Relaxed point defects in Sr4Zn3Si17Al3 (R3c)

Each is one defect in a periodic cell, named by the atoms that it adds and removes. Nearby atoms may have rearranged, and its site needn't be the most stable one. Unless it was free, the lattice is the bulk crystal's, which may come from another functional.

One Sr vacancy (Al6Si34Sr7Zn6), relaxed in r2SCAN:
53
Lattice="-7.4515 -4.3021 -5.949 -7.4515 4.3021 5.949 0 8.6043 -5.949" pbc="T T T"
Sr -7.453 4.309 -11.876
Si -6.715 2.162 -9.325
Si -9.703 4.722 -9.338
Si -5.958 5.999 -9.304
Si -7.477 4.303 -8.603
Si -7.451 4.324 -6.253
Si -6.001 2.582 -5.499
Si -9.671 3.916 -5.501
Si -6.693 6.458 -5.511
Al -12.174 6.915 -4.87
Al -2.821 7.088 -4.86
Si -9.718 -1.972 -4.759
Al -7.386 -1.11 -4.784
Si -0.899 5.495 -4.781
Si -11.777 9.373 -4.764
Sr -3.898 -0.129 -4.546
Zn -1.863 3.228 -4.456
Sr -13.017 3.389 -4.498
Sr -5.439 9.596 -4.522
Zn -9.32 9.664 -4.472
Zn -11.156 0.01 -4.435
Si -9.604 1.93 -4.225
Si -4.295 3.638 -4.224
Si -8.427 7.39 -4.199
Si -4.853 5.944 -4.062
Si -7.335 1.231 -4.035
Si -10.157 5.765 -4.049
Sr -7.454 4.305 -2.953
Al -4.614 2.818 -1.869
Al -7.561 7.485 -1.852
Si -6.518 1.223 -1.787
Al -10.134 2.55 -1.849
Si -10.578 5.044 -1.809
Si -5.217 6.639 -1.794
Sr -11.004 8.503 -1.562
Zn -5.586 -1.06 -1.488
Sr -2.02 5.308 -1.544
Zn -13.033 5.371 -1.486
Zn -3.731 8.61 -1.489
Si -3.148 -0.679 -1.258
Si -5.3 10.508 -1.259
Si -13.928 3.073 -1.203
Si -12.189 1.456 -1.074
Si -2.613 1.632 -1.064
Si -7.567 9.829 -1.094
Si -8.156 2.143 -0.375
Si -5.214 4.756 -0.393
Si -8.948 5.992 -0.382
Si -7.436 4.293 0.331
Si -7.436 4.314 2.682
Si -8.908 2.592 3.408
Si -5.218 3.908 3.429
Si -8.22 6.434 3.435

One Zn vacancy (Al6Si34Sr8Zn5), relaxed in r2SCAN:
53
Lattice="-7.4515 -4.3021 -5.949 -7.4515 4.3021 5.949 0 8.6043 -5.949" pbc="T T T"
Si -6.755 2.072 -9.29
Si -9.682 4.741 -9.32
Si -5.983 5.997 -9.319
Si -7.461 4.245 -8.597
Zn -11.163 4.327 -7.413
Zn -5.605 7.521 -7.442
Si -7.453 4.293 -6.242
Sr -0.01 8.597 -5.945
Si -5.939 2.629 -5.475
Si -9.696 3.942 -5.468
Si -6.679 6.425 -5.501
Al -7.328 -1.101 -4.887
Al -2.834 7.119 -4.86
Si -9.675 -1.974 -4.792
Si -0.933 5.51 -4.796
Al -12.21 6.932 -4.758
Si -11.771 9.407 -4.791
Sr -3.929 -0.001 -4.56
Zn -11.154 -0.003 -4.451
Zn -1.866 3.235 -4.454
Sr -5.462 9.575 -4.475
Si -9.606 1.92 -4.218
Si -4.283 3.642 -4.157
Si -8.426 7.388 -4.204
Si -7.315 1.241 -4.108
Si -4.826 5.95 -4.06
Si -10.177 5.779 -3.973
Sr -7.432 4.314 -2.953
Al -10.187 2.645 -1.868
Al -7.491 7.507 -1.882
Si -6.557 1.176 -1.823
Al -4.648 2.784 -1.828
Si -5.152 6.639 -1.803
Si -10.531 5.112 -1.725
Sr -9.31 -0.896 -1.547
Sr -1.948 5.196 -1.511
Sr -11.031 8.492 -1.508
Si -3.165 -0.703 -1.273
Si -13.981 3.086 -1.314
Si -5.26 10.543 -1.186
Si -12.225 1.493 -1.109
Si -2.631 1.603 -1.085
Si -7.524 9.821 -1.075
Si -8.187 2.153 -0.414
Si -5.21 4.746 -0.382
Si -8.863 6.043 -0.387
Si -7.433 4.287 0.322
Sr -5.683 7.724 1.39
Zn -9.328 1.066 1.465
Si -7.446 4.249 2.664
Si -8.901 2.528 3.416
Si -5.215 3.904 3.423
Si -8.248 6.363 3.4

One Al vacancy (Al5Si34Sr8Zn6), relaxed in r2SCAN:
53
Lattice="-7.4515 -4.3021 -5.949 -7.4515 4.3021 5.949 0 8.6043 -5.949" pbc="T T T"
Si -9.757 4.757 -9.412
Si -6.825 2.152 -9.312
Si -5.888 5.873 -9.052
Si -7.53 4.283 -8.577
Zn -5.587 1.113 -7.457
Zn -11.173 4.321 -7.443
Sr -9.037 0.585 -6.978
Si -7.578 4.318 -6.244
Sr -7.46 -4.153 -5.884
Si -6.073 2.61 -5.529
Si -6.763 6.434 -5.521
Si -9.777 3.939 -5.448
Al -2.838 7.114 -4.92
Si -0.964 5.487 -4.784
Al -12.252 6.944 -4.761
Si -11.819 9.385 -4.666
Sr -4.422 -0.209 -4.577
Zn -11.2 0.059 -4.418
Zn -1.882 3.226 -4.439
Si -4.318 3.637 -4.306
Sr -5.612 9.474 -4.31
Si -4.86 5.94 -4.152
Si -8.509 7.373 -4.209
Si -9.647 1.977 -4.101
Si -7.389 1.302 -4.037
Si -10.244 5.761 -3.963
Sr -7.462 4.344 -2.942
Si -12.614 -0.384 -2.437
Sr -8.872 -1.004 -2.024
Al -4.582 2.857 -1.947
Si -5.177 6.654 -1.899
Al -7.535 7.499 -1.88
Si -6.483 1.244 -1.828
Al -10.117 2.623 -1.727
Si -10.569 5.075 -1.693
Si -13.761 3.096 -1.463
Sr -10.828 8.531 -1.503
Zn -5.565 -1.029 -1.447
Si -3.113 -0.68 -1.334
Si -2.625 1.623 -1.173
Si -5.262 10.533 -1.163
Si -7.538 9.842 -1.072
Si -12.148 1.475 -1.027
Si -5.143 4.779 -0.459
Si -8.091 2.149 -0.349
Si -8.873 6.01 -0.349
Si -7.349 4.305 0.332
Si -2.571 2.279 1.062
Sr -5.668 7.741 1.207
Zn -9.331 1.073 1.457
Si -7.366 4.286 2.69
Si -8.858 2.573 3.375
Si -8.123 6.421 3.383

One Si vacancy (Al6Si33Sr8Zn6), relaxed in r2SCAN:
53
Lattice="-7.4515 -4.3021 -5.949 -7.4515 4.3021 5.949 0 8.6043 -5.949" pbc="T T T"
Si -9.369 5.173 -9.446
Si -6.68 2.132 -9.318
Si -5.82 5.961 -9.267
Si -7.343 4.276 -8.568
Zn -11.02 4.401 -7.559
Zn -5.646 1.007 -7.368
Zn -5.554 7.537 -7.402
Si -6.657 -1.252 -6.954
Si -7.39 4.22 -6.214
Si -9.638 3.945 -5.545
Si -6.658 6.381 -5.53
Si -6.004 2.452 -5.39
Si -0.961 5.612 -4.777
Al -12.161 6.941 -4.849
Al -2.778 7.39 -4.769
Si -11.692 9.395 -4.832
Al -7.596 -1.386 -4.556
Zn -1.882 3.301 -4.496
Zn -9.278 9.664 -4.475
Zn -11.322 0.343 -4.417
Sr -5.777 9.49 -4.369
Si -9.579 1.956 -4.233
Si -4.314 3.66 -4.154
Si -8.369 7.363 -4.176
Si -10.14 5.784 -4.08
Si -4.773 6.019 -4.115
Si -7.403 1.058 -3.937
Sr -7.445 4.301 -2.965
Al -10.238 2.688 -1.927
Si -5.097 6.717 -1.866
Al -4.655 2.865 -1.78
Si -10.642 5.153 -1.839
Al -7.49 7.469 -1.826
Si -6.516 1.205 -1.726
Si -2.631 1.528 -1.584
Sr -1.924 5.31 -1.547
Sr -11.06 8.572 -1.446
Sr -9.437 -0.864 -1.345
Si -3.065 -0.71 -1.311
Si -5.221 10.516 -1.244
Si -12.261 1.532 -1.094
Si -7.492 9.802 -1.043
Si -8.262 2.177 -0.442
Si -5.258 4.86 -0.397
Si -8.962 6.036 -0.399
Sr -7.403 12.863 -0.045
Si -7.485 4.3 0.279
Sr -11.3 4.174 1.391
Sr -5.687 7.837 1.373
Si -7.377 4.257 2.616
Si -8.118 6.412 3.28
Si -8.805 2.505 3.403
Si -5.175 3.908 3.428
